Relaxed crystal structures

Ba2InO3I (P4/nmm), relaxed in r2SCAN+rVV10:
{"group": "P4/nmm", "origin": 2, "cell": {"a": 4.26, "c": 16.755}, "sites": [["Ba", "2c", 0.25, 0.25, 0.0845], ["Ba", "2c", 0.25, 0.25, 0.3116], ["In", "2c", 0.25, 0.25, 0.8095], ["O", "2c", 0.25, 0.25, 0.9338], ["O", "4f", 0.75, 0.25, 0.2105], ["I", "2c", 0.25, 0.25, 0.5868]]}

Ba2BiO3I (P21/m), relaxed in r2SCAN+rVV10:
{"group": "P2_1/m", "cell": {"a": 6.544, "b": 6.328, "c": 8.773, "beta": 93.83}, "sites": [["Ba", "2e", 0.2183, 0.25, 0.2952], ["Ba", "2e", 0.7696, 0.25, 0.9894], ["Bi", "2e", 0.227, 0.25, 0.7873], ["O", "2e", 0.3592, 0.25, 0.0127], ["O", "4f", 0.0217, 0.0138, 0.8277], ["I", "2e", 0.725, 0.25, 0.4911]]}

Sr2BiO3I (P21/m), relaxed in r2SCAN+rVV10:
{"group": "P2_1/m", "cell": {"a": 6.099, "b": 6.082, "c": 8.818, "beta": 95.07}, "sites": [["Sr", "2e", 0.2253, 0.25, 0.286], ["Sr", "2e", 0.7828, 0.25, 0.9907], ["Bi", "2e", 0.2424, 0.25, 0.797], ["O", "2e", 0.3774, 0.25, 0.0272], ["O", "4f", 0.017, 0.0103, 0.8336], ["I", "2e", 0.7331, 0.25, 0.4898]]}

Ba2BiO3I (R-3), relaxed in r2SCAN+rVV10:
{"group": "R-3", "cell": {"a": 6.339, "c": 38.84}, "sites": [["Ba", "6c", 0, 0, 0.073], ["Ba", "6c", "1/3", "2/3", 0.0196], ["Bi", "6c", "2/3", "1/3", 0.069], ["I", "6c", "1/3", "2/3", 0.1107], ["O", "18f", 0.3734, 0.2718, 0.0385]]}

Ba2BiO3I (R-3), relaxed in r2SCAN+rVV10:
{"group": "R-3", "cell": {"a": 6.431, "c": 31.682}, "sites": [["Ba", "6c", 0, 0, 0.0865], ["Ba", "6c", "2/3", "1/3", 0.0234], ["Bi", "6c", "1/3", "2/3", 0.0846], ["I", "6c", "2/3", "1/3", 0.1339], ["O", "18f", 0.6195, 0.7168, 0.0472]]}

Ra2BiO3I (R-3), relaxed in r2SCAN+rVV10:
{"group": "R-3", "cell": {"a": 6.513, "c": 33.017}, "sites": [["Ra", "6c", 0, 0, 0.0896], ["Ra", "6c", "2/3", "1/3", 0.0236], ["Bi", "6c", "1/3", "2/3", 0.0826], ["I", "6c", "2/3", "1/3", 0.1323], ["O", "18f", 0.6203, 0.725, 0.0474]]}

Ba2BiO3I (C2/m), relaxed in r2SCAN+rVV10:
{"group": "C2/m", "cell": {"a": 8.874, "b": 8.067, "c": 10.359, "beta": 90.98}, "sites": [["Ba", "4e", 0.25, 0.25, 0], ["Ba", "4i", 0.0198, 0, 0.2875], ["Bi", "4i", 0.4529, 0, 0.2591], ["O", "4i", 0.2465, 0, 0.1593], ["O", "8j", 0.0121, 0.2831, 0.1568], ["I", "4f", 0.25, 0.25, 0.5]]}

Ba5Bi2O6I4 (C2/m), relaxed in r2SCAN+rVV10:
{"group": "C2/m", "cell": {"a": 18.666, "b": 5.853, "c": 10.153, "beta": 91.96}, "sites": [["Ba", "2a", 0, 0, 0], ["Ba", "4i", 0.8313, 0, 0.3112], ["Ba", "4i", 0.6778, 0, 0.0128], ["Bi", "4i", 0.8122, 0, 0.7635], ["O", "4i", 0.8694, 0, 0.9443], ["O", "8j", 0.742, 0.2451, 0.8296], ["I", "4i", 0.4798, 0, 0.207], ["I", "4i", 0.334, 0, 0.5221]]}

Ra2BiO3I (P21/m), relaxed in r2SCAN+rVV10:
{"group": "P2_1/m", "cell": {"a": 6.762, "b": 6.467, "c": 8.779, "beta": 93.22}, "sites": [["Ra", "2e", 0.2131, 0.25, 0.3007], ["Ra", "2e", 0.7652, 0.25, 0.9884], ["Bi", "2e", 0.2234, 0.25, 0.786], ["O", "2e", 0.351, 0.25, 0.0095], ["O", "4f", 0.0258, 0.0169, 0.8255], ["I", "2e", 0.7193, 0.25, 0.4909]]}

Ra2BiO3I (P4/nmm), relaxed in r2SCAN+rVV10:
{"group": "P4/nmm", "origin": 2, "cell": {"a": 4.626, "c": 16.179}, "sites": [["Ra", "2c", 0.25, 0.25, 0.0897], ["Ra", "2c", 0.25, 0.25, 0.3225], ["Bi", "2c", 0.25, 0.25, 0.7983], ["O", "2c", 0.25, 0.25, 0.9287], ["O", "4f", 0.75, 0.25, 0.2073], ["I", "2c", 0.25, 0.25, 0.5737]]}

Ra2BiO3I (P21), relaxed in r2SCAN+rVV10:
{"group": "P2_1", "cell": {"a": 6.287, "b": 7.806, "c": 7.389, "beta": 91.22}, "sites": [["Ra", "2a", 0.005, 0, 0.3564], ["Ra", "2a", 0.4885, 0.2301, 0.8838], ["Bi", "2a", 0.0015, 0.9447, 0.8674], ["O", "2a", 0.0202, 0.1686, 0.7152], ["O", "2a", 0.2328, 0.5133, 0.9543], ["O", "2a", 0.2392, 0.0027, 0.0553], ["I", "2a", 0.4971, 0.816, 0.6052]]}

Ba2BiO3I (P21), relaxed in r2SCAN+rVV10:
{"group": "P2_1", "cell": {"a": 6.22, "b": 7.606, "c": 7.201, "beta": 92.62}, "sites": [["Ba", "2a", 0.0118, 0, 0.3553], ["Ba", "2a", 0.4777, 0.2322, 0.8887], ["Bi", "2a", 0.0024, 0.9424, 0.8645], ["O", "2a", 0.0381, 0.1702, 0.7073], ["O", "2a", 0.2309, 0.5205, 0.9568], ["O", "2a", 0.2447, 0.9991, 0.062], ["I", "2a", 0.4935, 0.82, 0.6015]]}

Ba2BiO3I (P2/m), relaxed in r2SCAN+rVV10:
{"group": "P2/m", "cell": {"a": 7.166, "b": 6.36, "c": 8.323, "beta": 97.23}, "sites": [["Ba", "1a", 0, 0, 0], ["Ba", "1c", 0, 0, 0.5], ["Ba", "2n", 0.3239, 0.5, 0.3119], ["Bi", "2n", 0.1772, 0.5, 0.8106], ["O", "2n", 0.2973, 0.5, 0.6033], ["O", "4o", 0.0204, 0.2627, 0.2448], ["I", "1d", 0.5, 0, 0], ["I", "1g", 0.5, 0, 0.5]]}

Ba2BiO3I (P4/nmm), relaxed in r2SCAN+rVV10:
{"group": "P4/nmm", "origin": 2, "cell": {"a": 4.583, "c": 15.776}, "sites": [["Ba", "2c", 0.25, 0.25, 0.0895], ["Ba", "2c", 0.25, 0.25, 0.3206], ["Bi", "2c", 0.25, 0.25, 0.7988], ["O", "2c", 0.25, 0.25, 0.9329], ["O", "4f", 0.75, 0.25, 0.2074], ["I", "2c", 0.25, 0.25, 0.5747]]}
